Relaxed structures from a DFT study of an adlayer of CH on Ir(211)

They can include metastable forms and reference structures, such as a clean host or a free molecule. Learned potentials proposed many of the starting structures, and made any amorphous part.

A slab (C16H16Ir72), relaxed in rev-vdW-DF2 with the first 36 atoms held:
104
Lattice="10.5678 0 0 -2.1136 10.3543 0 0 0 25" pbc="T T F"
Ir 9.511 0.863 6
Ir 7.397 2.589 6
Ir 5.284 4.314 6
Ir 3.17 6.04 6
Ir 1.057 7.766 6
Ir -1.057 9.492 6
Ir 3.523 0 6.788
Ir 1.409 1.726 6.788
Ir -0.705 3.451 6.788
Ir 7.75 5.177 6.788
Ir 5.636 6.903 6.788
Ir 3.523 8.629 6.788
Ir 5.988 0.863 7.575
Ir 3.875 2.589 7.575
Ir 1.761 4.314 7.575
Ir -0.352 6.04 7.575
Ir 8.102 7.766 7.575
Ir 5.988 9.492 7.575
Ir 0 0 8.363
Ir 8.454 1.726 8.363
Ir 6.341 3.451 8.363
Ir 4.227 5.177 8.363
Ir 2.114 6.903 8.363
Ir 0 8.629 8.363
Ir 2.466 0.863 9.151
Ir 0.352 2.589 9.151
Ir 8.806 4.314 9.151
Ir 6.693 6.04 9.151
Ir 4.579 7.766 9.151
Ir 2.466 9.492 9.151
Ir 7.045 0 9.938
Ir 4.932 1.726 9.938
Ir 2.818 3.451 9.938
Ir 0.705 5.177 9.938
Ir -1.409 6.903 9.938
Ir 7.045 8.629 9.938
Ir 9.518 0.866 10.716
Ir 7.399 2.596 10.716
Ir 5.272 4.3 10.7
Ir 3.177 6.043 10.716
Ir 1.058 7.773 10.716
Ir -1.068 9.477 10.7
Ir 1.404 1.721 11.466
Ir -0.699 3.459 11.472
Ir 7.746 5.171 11.466
Ir 5.631 6.898 11.466
Ir 3.529 8.636 11.472
Ir 1.405 10.349 11.466
Ir 6 0.858 12.258
Ir 3.872 2.586 12.274
Ir 1.754 4.325 12.258
Ir -0.341 6.035 12.258
Ir 8.1 7.763 12.274
Ir 5.981 9.502 12.258
Ir 8.401 1.661 13.238
Ir 6.279 3.436 13.196
Ir 4.224 5.114 13.196
Ir 2.06 6.838 13.238
Ir -0.062 8.613 13.196
Ir 8.451 10.291 13.197
Ir 2.482 0.883 13.86
Ir 6.71 6.061 13.86
Ir 0.409 2.638 13.968
Ir 8.843 4.38 13.968
Ir 4.636 7.815 13.967
Ir 2.502 9.557 13.967
C 9.798 1.156 14.584
C 7.627 2.929 14.584
C 3.458 6.333 14.583
C 1.287 8.106 14.583
Ir 4.904 1.752 14.871
Ir 2.849 3.43 14.871
C 4.908 3.855 14.86
Ir 9.132 6.929 14.871
Ir 7.076 8.607 14.871
C -1.432 9.032 14.86
Ir 7.081 0.044 15.128
Ir 0.74 5.221 15.128
C 3.658 0.285 15.384
C 1.66 1.915 15.384
C -0.498 3.705 15.428
C 7.885 5.462 15.384
C 5.888 7.092 15.384
C 3.729 8.882 15.428
H 9.728 0.994 15.658
H 7.482 2.828 15.658
H 5.341 4.385 15.717
H 3.388 6.171 15.658
H 1.142 8.005 15.658
H -1 9.562 15.717
C 6.171 1.305 16.242
C 2.158 4.582 16.242
C -0.17 6.482 16.243
C 6.384 9.758 16.243
H 1.384 1.539 16.379
H 9.736 3.296 16.393
H 7.571 5.115 16.379
H 5.611 6.715 16.379
H 3.395 8.473 16.393
H 1.23 10.292 16.379
H 6.293 1.617 17.295
H 2.437 4.762 17.296
H -0.05 6.791 17.296
H 6.663 9.938 17.297

A slab (C16H16Ir72), relaxed in rev-vdW-DF2 with the first 36 atoms held:
104
Lattice="10.5678 0 0 -2.1136 10.3543 0 0 0 25" pbc="T T F"
Ir 9.511 0.863 6
Ir 7.397 2.589 6
Ir 5.284 4.314 6
Ir 3.17 6.04 6
Ir 1.057 7.766 6
Ir -1.057 9.492 6
Ir 3.523 0 6.788
Ir 1.409 1.726 6.788
Ir -0.705 3.451 6.788
Ir 7.75 5.177 6.788
Ir 5.636 6.903 6.788
Ir 3.523 8.629 6.788
Ir 5.988 0.863 7.575
Ir 3.875 2.589 7.575
Ir 1.761 4.314 7.575
Ir -0.352 6.04 7.575
Ir 8.102 7.766 7.575
Ir 5.988 9.492 7.575
Ir 0 0 8.363
Ir 8.454 1.726 8.363
Ir 6.341 3.451 8.363
Ir 4.227 5.177 8.363
Ir 2.114 6.903 8.363
Ir 0 8.629 8.363
Ir 2.466 0.863 9.151
Ir 0.352 2.589 9.151
Ir 8.806 4.314 9.151
Ir 6.693 6.04 9.151
Ir 4.579 7.766 9.151
Ir 2.466 9.492 9.151
Ir 7.045 0 9.938
Ir 4.932 1.726 9.938
Ir 2.818 3.451 9.938
Ir 0.705 5.177 9.938
Ir -1.409 6.903 9.938
Ir 7.045 8.629 9.938
Ir 9.5 0.851 10.734
Ir 7.398 2.589 10.716
Ir 5.275 4.302 10.734
Ir 3.174 6.041 10.686
Ir 1.064 7.774 10.713
Ir -1.056 9.495 10.686
Ir 3.512 0.002 11.472
Ir 1.404 1.722 11.467
Ir -0.704 3.458 11.463
Ir 7.757 5.179 11.463
Ir 5.633 6.897 11.466
Ir 3.526 8.619 11.472
Ir 5.985 0.859 12.257
Ir 3.864 2.564 12.267
Ir 1.773 4.339 12.254
Ir -0.347 6.047 12.252
Ir 8.124 7.782 12.254
Ir 5.966 9.476 12.266
Ir 4.161 5.151 13.198
Ir 2.144 6.862 13.188
Ir -0.045 8.65 13.188
Ir 8.442 10.284 13.198
Ir 8.367 1.624 13.262
Ir 6.258 3.346 13.262
Ir 2.506 0.92 13.919
Ir 0.355 2.582 13.897
Ir 6.686 6.042 13.897
Ir 4.627 7.816 13.919
Ir 2.539 9.581 13.946
Ir 8.814 4.323 13.984
C 1.332 8.102 14.519
C 9.777 1.121 14.599
C 5.483 4.627 14.599
C 7.627 2.87 14.656
Ir 0.727 5.182 14.819
Ir -1.41 6.926 14.819
Ir 2.775 3.474 14.869
C 2.771 5.592 14.851
Ir 7.075 8.592 14.87
C -1.416 9.011 14.851
Ir 4.916 1.748 15.188
Ir 4.956 10.343 15.188
C 3.66 0.223 15.405
C 1.588 1.959 15.376
C -0.447 3.694 15.398
C 7.936 5.478 15.398
C 5.829 7.124 15.376
C 3.714 8.808 15.404
H 1.198 7.939 15.592
H 9.729 0.971 15.677
H 7.539 2.763 15.733
H 5.346 4.55 15.676
H 3.199 6.114 15.716
H -0.99 9.534 15.716
C -0.039 6.424 16.07
C 3.994 3.027 16.278
C 6.393 9.695 16.28
C 6.234 1.164 16.441
H 1.282 1.611 16.372
H 9.874 3.321 16.401
H 7.62 5.162 16.401
H 5.548 6.755 16.372
H 3.352 8.388 16.355
H 1.208 10.139 16.355
H 0.183 6.696 17.118
H 4.098 3.327 17.337
H 6.664 9.856 17.339
H 6.401 1.368 17.513

A slab (C16H16Ir72), relaxed in rev-vdW-DF2 with the first 36 atoms held:
104
Lattice="10.5678 0 0 -2.1136 10.3543 0 0 0 25" pbc="T T F"
Ir 9.511 0.863 6
Ir 7.397 2.589 6
Ir 5.284 4.314 6
Ir 3.17 6.04 6
Ir 1.057 7.766 6
Ir -1.057 9.492 6
Ir 3.523 0 6.788
Ir 1.409 1.726 6.788
Ir -0.705 3.451 6.788
Ir 7.75 5.177 6.788
Ir 5.636 6.903 6.788
Ir 3.523 8.629 6.788
Ir 5.988 0.863 7.575
Ir 3.875 2.589 7.575
Ir 1.761 4.314 7.575
Ir -0.352 6.04 7.575
Ir 8.102 7.766 7.575
Ir 5.988 9.492 7.575
Ir 0 0 8.363
Ir 8.454 1.726 8.363
Ir 6.341 3.451 8.363
Ir 4.227 5.177 8.363
Ir 2.114 6.903 8.363
Ir 0 8.629 8.363
Ir 2.466 0.863 9.151
Ir 0.352 2.589 9.151
Ir 8.806 4.314 9.151
Ir 6.693 6.04 9.151
Ir 4.579 7.766 9.151
Ir 2.466 9.492 9.151
Ir 7.045 0 9.938
Ir 4.932 1.726 9.938
Ir 2.818 3.451 9.938
Ir 0.705 5.177 9.938
Ir -1.409 6.903 9.938
Ir 7.045 8.629 9.938
Ir 9.496 0.847 10.725
Ir 7.397 2.588 10.716
Ir 5.272 4.303 10.737
Ir 3.173 6.039 10.683
Ir 1.056 7.772 10.709
Ir -1.055 9.498 10.683
Ir 3.509 0.005 11.466
Ir 1.405 1.716 11.462
Ir -0.704 3.457 11.459
Ir 7.759 5.184 11.468
Ir 5.633 6.9 11.475
Ir 3.521 8.623 11.466
Ir 5.978 0.865 12.265
Ir 3.859 2.561 12.286
Ir 1.783 4.34 12.25
Ir -0.352 6.042 12.26
Ir 8.146 7.797 12.278
Ir 5.972 9.468 12.277
Ir -0.029 8.614 13.122
Ir 8.416 10.296 13.121
Ir 6.274 3.376 13.248
Ir 4.185 5.176 13.2
Ir 2.14 6.861 13.18
Ir 8.356 1.617 13.268
Ir 2.42 0.831 13.938
Ir 0.334 2.55 13.873
Ir 6.746 6.128 13.941
Ir 4.649 7.843 13.907
Ir 2.499 9.548 13.918
Ir 8.828 4.339 13.963
C 1.286 8.079 14.525
C 9.774 1.068 14.598
C 7.63 2.897 14.647
C 5.53 4.68 14.584
Ir 2.761 3.449 14.803
Ir 0.739 5.155 14.782
C 2.794 5.572 14.823
Ir -1.302 7.006 15.02
Ir 4.873 1.733 15.086
Ir 7.117 8.733 15.087
Ir 7.02 0.016 15.171
C 3.628 0.193 15.39
C 1.566 1.94 15.365
C -0.449 3.678 15.368
C 8.001 5.505 15.392
C 5.857 7.204 15.383
C 3.691 8.806 15.379
H 1.242 7.933 15.603
H 9.727 1.011 15.68
H 7.528 2.796 15.725
H 5.374 4.567 15.661
H 3.208 6.074 15.707
C 4.008 3.042 16.189
C 0.091 6.321 16.15
C 8.644 8.371 16.178
H 3.336 8.383 16.331
C 6.168 1.214 16.383
H 1.264 1.644 16.379
H 9.873 3.314 16.376
H 7.692 5.158 16.389
H 5.539 6.83 16.367
C 6.249 9.821 16.396
H 1.235 10.126 16.366
H -1.566 8.782 17.137
H 4.167 3.371 17.232
H 0.382 6.535 17.194
H 6.321 1.458 17.447
H 6.439 10.021 17.464

A slab (C16H16Ir72), relaxed in rev-vdW-DF2 with the first 36 atoms held:
104
Lattice="10.5678 0 0 -2.1136 10.3543 0 0 0 25" pbc="T T F"
Ir 9.511 0.863 6
Ir 7.397 2.589 6
Ir 5.284 4.314 6
Ir 3.17 6.04 6
Ir 1.057 7.766 6
Ir -1.057 9.492 6
Ir 3.523 0 6.788
Ir 1.409 1.726 6.788
Ir -0.705 3.451 6.788
Ir 7.75 5.177 6.788
Ir 5.636 6.903 6.788
Ir 3.523 8.629 6.788
Ir 5.988 0.863 7.575
Ir 3.875 2.589 7.575
Ir 1.761 4.314 7.575
Ir -0.352 6.04 7.575
Ir 8.102 7.766 7.575
Ir 5.988 9.492 7.575
Ir 0 0 8.363
Ir 8.454 1.726 8.363
Ir 6.341 3.451 8.363
Ir 4.227 5.177 8.363
Ir 2.114 6.903 8.363
Ir 0 8.629 8.363
Ir 2.466 0.863 9.151
Ir 0.352 2.589 9.151
Ir 8.806 4.314 9.151
Ir 6.693 6.04 9.151
Ir 4.579 7.766 9.151
Ir 2.466 9.492 9.151
Ir 7.045 0 9.938
Ir 4.932 1.726 9.938
Ir 2.818 3.451 9.938
Ir 0.705 5.177 9.938
Ir -1.409 6.903 9.938
Ir 7.045 8.629 9.938
Ir 9.517 0.865 10.714
Ir 7.394 2.59 10.712
Ir 5.275 4.303 10.697
Ir 3.172 6.037 10.712
Ir 1.058 7.772 10.714
Ir -1.067 9.479 10.702
Ir 3.519 0.002 11.473
Ir 1.412 1.722 11.473
Ir -0.703 3.458 11.467
Ir 7.743 5.176 11.463
Ir 5.636 6.896 11.463
Ir 3.529 8.631 11.467
Ir 5.992 0.857 12.265
Ir 3.894 2.612 12.297
Ir 1.755 4.317 12.265
Ir -0.346 6.041 12.26
Ir 8.104 7.768 12.275
Ir 5.988 9.498 12.26
Ir 6.301 3.406 13.123
Ir 4.191 5.129 13.123
Ir 8.402 1.649 13.245
Ir 2.049 6.836 13.245
Ir -0.05 8.634 13.2
Ir -2.098 10.306 13.2
Ir 2.54 0.954 13.897
Ir 0.416 2.658 13.948
Ir 8.806 4.352 13.938
Ir 6.628 5.961 13.889
Ir 4.616 7.772 13.938
Ir 2.521 9.569 13.948
C 9.824 1.165 14.585
C 7.578 2.908 14.589
C 3.447 6.28 14.589
C 1.291 8.133 14.585
Ir 9.095 6.908 14.807
Ir 7.063 8.567 14.807
C -1.441 9.021 14.83
Ir 7.109 0.001 15.102
Ir 5.026 1.815 15.071
Ir 2.886 3.562 15.071
Ir 0.693 5.24 15.102
C 3.728 0.318 15.378
C 1.679 1.991 15.378
C -0.523 3.701 15.399
C 7.861 5.431 15.374
C 5.862 7.063 15.373
C 3.731 8.857 15.399
H 9.757 0.991 15.661
H 7.517 2.827 15.669
H 3.38 6.205 15.669
H 1.133 8.032 15.661
H -1.027 9.528 15.711
C 4.388 3.217 16.188
C -0.216 6.519 16.197
C 6.43 9.721 16.197
C 6.308 1.186 16.348
C 2.013 4.692 16.348
H 1.377 1.61 16.365
H 9.719 3.293 16.367
H 7.601 5.095 16.386
H 5.585 6.741 16.386
H 3.396 8.455 16.367
H 1.302 10.3 16.365
H 4.734 3.641 17.145
H -0.071 6.872 17.233
H 6.747 9.934 17.233
H 6.479 1.416 17.413
H 2.205 4.905 17.413

A slab (C18H18Ir72), relaxed in rev-vdW-DF2 with the first 36 atoms held:
108
Lattice="10.5678 0 0 -2.1136 10.3543 0 0 0 25" pbc="T T F"
Ir 9.511 0.863 6
Ir 7.397 2.589 6
Ir 5.284 4.314 6
Ir 3.17 6.04 6
Ir 1.057 7.766 6
Ir -1.057 9.492 6
Ir 3.523 0 6.788
Ir 1.409 1.726 6.788
Ir -0.705 3.451 6.788
Ir 7.75 5.177 6.788
Ir 5.636 6.903 6.788
Ir 3.523 8.629 6.788
Ir 5.988 0.863 7.575
Ir 3.875 2.589 7.575
Ir 1.761 4.314 7.575
Ir -0.352 6.04 7.575
Ir 8.102 7.766 7.575
Ir 5.988 9.492 7.575
Ir 0 0 8.363
Ir 8.454 1.726 8.363
Ir 6.341 3.451 8.363
Ir 4.227 5.177 8.363
Ir 2.114 6.903 8.363
Ir 0 8.629 8.363
Ir 2.466 0.863 9.151
Ir 0.352 2.589 9.151
Ir 8.806 4.314 9.151
Ir 6.693 6.04 9.151
Ir 4.579 7.766 9.151
Ir 2.466 9.492 9.151
Ir 7.045 0 9.938
Ir 4.932 1.726 9.938
Ir 2.818 3.451 9.938
Ir 0.705 5.177 9.938
Ir -1.409 6.903 9.938
Ir 7.045 8.629 9.938
Ir 9.511 0.863 10.711
Ir 7.398 2.589 10.711
Ir 5.284 4.314 10.711
Ir 3.171 6.04 10.712
Ir 1.057 7.766 10.711
Ir -1.056 9.492 10.711
Ir 3.526 0.004 11.461
Ir 1.413 1.73 11.461
Ir -0.701 3.456 11.461
Ir 7.754 5.181 11.461
Ir 5.64 6.907 11.461
Ir 3.526 8.633 11.461
Ir 5.986 0.859 12.269
Ir 3.872 2.585 12.268
Ir 1.758 4.311 12.268
Ir -0.355 6.036 12.268
Ir 8.099 7.762 12.268
Ir 5.986 9.488 12.268
Ir 8.386 1.642 13.215
Ir 6.273 3.368 13.215
Ir 4.159 5.093 13.216
Ir 2.045 6.819 13.216
Ir -0.069 8.545 13.215
Ir 8.386 10.271 13.215
Ir 2.5 0.903 13.935
Ir 0.386 2.629 13.935
Ir 8.841 4.354 13.935
Ir 6.727 6.08 13.934
Ir 4.613 7.806 13.934
Ir 2.5 9.532 13.935
C 9.76 1.168 14.596
C 7.647 2.893 14.595
C 5.533 4.619 14.596
C 3.419 6.345 14.596
C 1.305 8.071 14.596
C -0.808 9.797 14.596
Ir 7.067 0.025 15.094
Ir 4.953 1.751 15.094
Ir 2.84 3.476 15.094
Ir 0.726 5.202 15.094
Ir -1.388 6.927 15.094
Ir 7.066 8.653 15.094
C 3.716 0.236 15.394
C 1.603 1.962 15.394
C -0.511 3.687 15.394
C 7.944 5.413 15.394
C 5.83 7.138 15.394
C 3.716 8.864 15.394
H 9.675 1.065 15.675
H 7.563 2.791 15.675
H 5.45 4.516 15.675
H 3.334 6.243 15.675
H 1.219 7.971 15.675
H -0.894 9.695 15.675
C 6.276 1.213 16.343
C 4.162 2.939 16.343
C 2.049 4.666 16.343
C -0.065 6.39 16.343
C 8.389 8.116 16.343
C 6.275 9.841 16.343
H 1.277 1.562 16.366
H 9.731 3.287 16.366
H 7.617 5.013 16.366
H 5.503 6.738 16.366
H 3.39 8.463 16.365
H 1.277 10.19 16.366
H 6.467 1.447 17.404
H 4.353 3.174 17.404
H 2.241 4.901 17.404
H 0.126 6.625 17.404
H 8.58 8.35 17.404
H 6.466 10.074 17.404
